Relaxed surfaces of Ge3Ga4O12 (C2/m)

Miller indices refer to the conventional cell with roughly a = 13.7 Å, b = 3.0 Å, c = 10.1 Å, beta = 109.5°. A slab's termination, or an adsorbate's site, needn't be the most stable one. Unless it was free, the lattice is the bulk crystal's, which may come from another functional.

A (001) slab (8 Ga, 6 Ge and 24 O atoms), relaxed in r2SCAN with the first 21 atoms held:
38
Lattice="2.9467 0 0 -1.4733 6.8369 0 0 0 33.0885" pbc="T T F"
O 1.473 2.829 11.443
O 0 5.188 11.768
O 0 0.731 12.329
Ge 1.473 1.75 12.927
Ga 0 4.639 13.538
O 0 2.796 13.669
O 1.473 5.282 14.4
O 1.473 0.707 14.536
Ge 0 0 15.506
O 0 6.13 16.476
O 0 1.555 16.612
O 1.473 4.041 17.343
Ga 1.473 2.198 17.474
Ge 0 5.087 18.086
O 1.473 6.106 18.684
O 1.473 1.649 19.244
O 0 4.008 19.57
Ga 0 0.574 20.104
Ga 1.473 3.301 20.55
O 0 6.704 21.085
O 0 2.226 21.41
O 0 4.58 6.929
O 0 0.267 7.697
Ga 1.473 5.111 7.701
Ge 1.473 1.144 8.55
O 0 2.297 8.936
O 1.473 4.66 9.61
O 1.473 0.183 10.019
Ga 0 3.583 10.434
Ga 1.473 6.224 10.937
O 1.473 4.596 21.971
Ge 0 5.619 22.576
Ga 0 1.659 23.163
O 1.473 6.677 23.3
O 1.473 2.275 24.07
O 0 4.656 24.195
Ge 1.473 3.765 25.167
O 0 3.418 26.201

A (201) slab (12 Ga, 9 Ge and 36 O atoms), relaxed in r2SCAN:
57
Lattice="2.9467 0 0 -1.4733 13.747 0 0 0 29.3632" pbc="T T F"
O 1.473 13.13 6.898
Ga 0 13.12 7.832
O 1.473 6.71 7.987
O 0 8.976 8.577
Ge 0 7.133 8.933
Ga 1.473 10.126 8.876
O 0 11.45 8.895
O 1.473 0.715 9.23
O 0 5.176 9.629
O 0 2.868 9.973
Ge 1.473 4.1 10.046
O 1.473 7.421 10.341
Ge 0 0.934 10.418
O 1.473 10.292 10.842
O 1.473 12.897 10.852
Ga 0 11.723 10.951
O 1.473 1.317 11.599
Ga 1.473 8.617 11.709
O 1.473 4.381 11.85
O 0 8.512 12.798
Ga 0 4.198 12.942
O 0 11.611 12.888
Ga 1.473 1.186 13.511
O 0 2.545 13.716
O 1.473 13.738 13.773
Ge 1.473 11.907 14.013
O 0 5.625 14.076
O 1.473 10.052 14.46
Ge 0 8.874 14.682
O 1.473 7.696 14.903
O 0 12.123 15.287
Ge 1.473 5.841 15.35
O 1.473 1.456 15.647
O 1.473 4.01 15.59
Ga 0 2.815 15.852
Ga 0 13.549 16.421
O 0 6.137 16.476
O 0 9.236 16.565
O 1.473 13.367 17.513
Ga 1.473 9.131 17.654
O 0 2.684 17.764
Ga 0 6.025 18.412
O 1.473 4.851 18.512
O 1.473 7.456 18.522
Ge 1.473 3.067 18.945
O 1.473 10.327 19.022
Ge 1.473 13.648 19.318
O 1.473 1.133 19.391
O 0 12.572 19.734
O 0 3.286 20.133
Ge 0 10.615 20.43
O 0 6.298 20.468
Ga 1.473 7.622 20.487
O 0 8.772 20.786
O 1.473 11.038 21.376
Ga 0 4.627 21.531
O 1.473 4.618 22.465

A (401) slab (16 Ga, 12 Ge and 48 O atoms), relaxed in r2SCAN:
76
Lattice="2.9467 0 0 -1.4733 23.1237 0 0 0 25.1289" pbc="T T F"
O 0 6.848 6.908
O 0 12.776 6.954
O 0 19.256 7.322
O 1.473 2.294 7.68
O 1.473 4.751 7.868
Ge 1.473 6.651 7.948
Ga 0 3.628 8.015
Ge 1.473 12.942 7.967
O 1.473 14.821 8.048
Ga 1.473 19.008 8.232
O 1.473 8.66 8.28
O 1.473 10.977 8.285
Ge 0 9.813 8.503
Ga 0 15.868 8.59
Ga 1.473 0.971 8.853
O 1.473 17.154 8.898
O 1.473 23.097 9.221
O 0 6.599 9.327
O 0 12.932 9.426
O 0 3.095 9.903
O 1.473 20.026 9.875
O 0 9.769 10.349
O 0 15.59 10.556
O 1.473 1.219 10.964
Ga 0 13.776 11.008
Ga 1.473 16.962 10.986
Ge 1.473 3.194 11.122
Ga 0 6.241 11.146
O 0 18.127 11.084
Ge 0 19.942 11.09
O 0 21.925 11.154
Ge 1.473 23.03 11.189
O 1.473 4.981 11.262
Ga 1.473 9.243 11.31
O 1.473 7.473 11.706
O 1.473 13.387 12.082
O 1.473 20.089 12.294
O 0 3.047 12.363
O 1.473 10.401 12.766
O 1.473 16.483 12.835
O 0 0.061 13.047
O 0 5.975 13.423
Ga 0 4.205 13.819
O 0 8.467 13.867
Ge 1.473 13.542 13.94
Ga 1.473 7.207 13.983
Ge 0 10.254 14.007
O 0 14.647 13.975
Ge 0 16.63 14.039
O 0 18.445 14.045
Ga 1.473 19.609 14.143
Ga 0 22.796 14.121
O 0 12.23 14.165
O 0 20.982 14.572
O 1.473 3.68 14.78
O 1.473 10.353 15.226
O 1.473 16.546 15.254
O 1.473 0.516 15.702
O 1.473 6.849 15.802
O 1.473 13.475 15.908
O 1.473 19.418 16.231
Ga 0 12.477 16.276
Ga 0 20.704 16.539
Ge 1.473 3.636 16.626
O 0 2.471 16.844
O 0 4.788 16.849
Ga 1.473 17.564 16.897
Ga 1.473 9.82 17.114
O 1.473 21.751 17.08
Ge 0 0.506 17.162
Ge 0 6.797 17.18
O 0 8.698 17.261
O 0 11.154 17.449
O 0 17.316 17.807
O 1.473 0.672 18.175
O 1.473 6.6 18.221
